Relaxed crystal structures

KPt6PbB2 (P6/mmm), relaxed in r2SCAN:
{"group": "P6/mmm", "cell": {"a": 5.63, "c": 5.734}, "sites": [["K", "1a", 0, 0, 0], ["Pt", "6i", 0.5, 0, 0.2548], ["Pb", "1b", 0, 0, 0.5], ["B", "2c", "1/3", "2/3", 0]]}

Zr5Pt3B (P63/mcm), relaxed in r2SCAN:
{"group": "P6_3/mcm", "cell": {"a": 8.262, "c": 5.505}, "sites": [["Zr", "4d", "1/3", "2/3", 0], ["Zr", "6g", 0.2406, 0, 0.25], ["Pt", "6g", 0.5911, 0, 0.25], ["B", "2b", 0, 0, 0]]}

Nb5Pt3B (P63/mcm), relaxed in r2SCAN:
{"group": "P6_3/mcm", "cell": {"a": 8.038, "c": 5.096}, "sites": [["Nb", "4d", "1/3", "2/3", 0], ["Nb", "6g", 0.2356, 0, 0.25], ["Pt", "6g", 0.5915, 0, 0.25], ["B", "2b", 0, 0, 0]]}

Ti2Nb3Pt3B (P63/mcm), relaxed in r2SCAN:
{"group": "P6_3/mcm", "cell": {"a": 7.944, "c": 5.058}, "sites": [["Ti", "4d", "1/3", "2/3", 0], ["Nb", "6g", 0.2386, 0, 0.25], ["Pt", "6g", 0.5848, 0, 0.25], ["B", "2b", 0, 0, 0]]}

Rh2Pt5B (P-6m2), relaxed in r2SCAN:
{"group": "P-6m2", "cell": {"a": 2.769, "c": 16.731}, "sites": [["B", "1c", "1/3", "2/3", 0], ["Rh", "2g", 0, 0, 0.0838], ["Pt", "2h", "1/3", "2/3", 0.2229], ["Pt", "2i", "2/3", "1/3", 0.3612], ["Pt", "1b", 0, 0, 0.5]]}

Ir2Pt5B (P-6m2), relaxed in r2SCAN:
{"group": "P-6m2", "cell": {"a": 2.78, "c": 16.749}, "sites": [["B", "1c", "1/3", "2/3", 0], ["Ir", "2g", 0, 0, 0.086], ["Pt", "2h", "1/3", "2/3", 0.2254], ["Pt", "2i", "2/3", "1/3", 0.3621], ["Pt", "1b", 0, 0, 0.5]]}

Rh2Pt7B (R3m), relaxed in r2SCAN:
{"group": "R3m", "cell": {"a": 2.779, "c": 63.544}, "sites": [["B", "3a", 0, 0, 0.3333], ["Rh", "3a", 0, 0, 0.0219], ["Rh", "3a", 0, 0, 0.9779], ["Pt", "3a", 0, 0, 0.3917], ["Pt", "3a", 0, 0, 0.7612], ["Pt", "3a", 0, 0, 0.1305], ["Pt", "3a", 0, 0, 0.4997], ["Pt", "3a", 0, 0, 0.8689], ["Pt", "3a", 0, 0, 0.2383], ["Pt", "3a", 0, 0, 0.6079]]}

Rh2IrPt6B (R3m), relaxed in r2SCAN:
{"group": "R3m", "cell": {"a": 2.774, "c": 63.224}, "sites": [["B", "3a", 0, 0, 0.3333], ["Rh", "3a", 0, 0, 0.0221], ["Rh", "3a", 0, 0, 0.9777], ["Pt", "3a", 0, 0, 0.3922], ["Pt", "3a", 0, 0, 0.7621], ["Pt", "3a", 0, 0, 0.1317], ["Ir", "3a", 0, 0, 0.4998], ["Pt", "3a", 0, 0, 0.8678], ["Pt", "3a", 0, 0, 0.2374], ["Pt", "3a", 0, 0, 0.6075]]}

Rh3Pt6B (R3m), relaxed in r2SCAN:
{"group": "R3m", "cell": {"a": 2.768, "c": 63.485}, "sites": [["B", "3a", 0, 0, 0.3333], ["Rh", "3a", 0, 0, 0.022], ["Rh", "3a", 0, 0, 0.9778], ["Pt", "3a", 0, 0, 0.392], ["Pt", "3a", 0, 0, 0.7619], ["Pt", "3a", 0, 0, 0.1317], ["Rh", "3a", 0, 0, 0.4998], ["Pt", "3a", 0, 0, 0.8678], ["Pt", "3a", 0, 0, 0.2376], ["Pt", "3a", 0, 0, 0.6076]]}

Rh2Pt7B (P-6m2), relaxed in r2SCAN:
{"group": "P-6m2", "cell": {"a": 2.772, "c": 21.291}, "sites": [["B", "1c", "1/3", "2/3", 0], ["Rh", "2g", 0, 0, 0.0658], ["Pt", "2h", "1/3", "2/3", 0.175], ["Pt", "2i", "2/3", "1/3", 0.2835], ["Pt", "2g", 0, 0, 0.3912], ["Pt", "1d", "1/3", "2/3", 0.5]]}
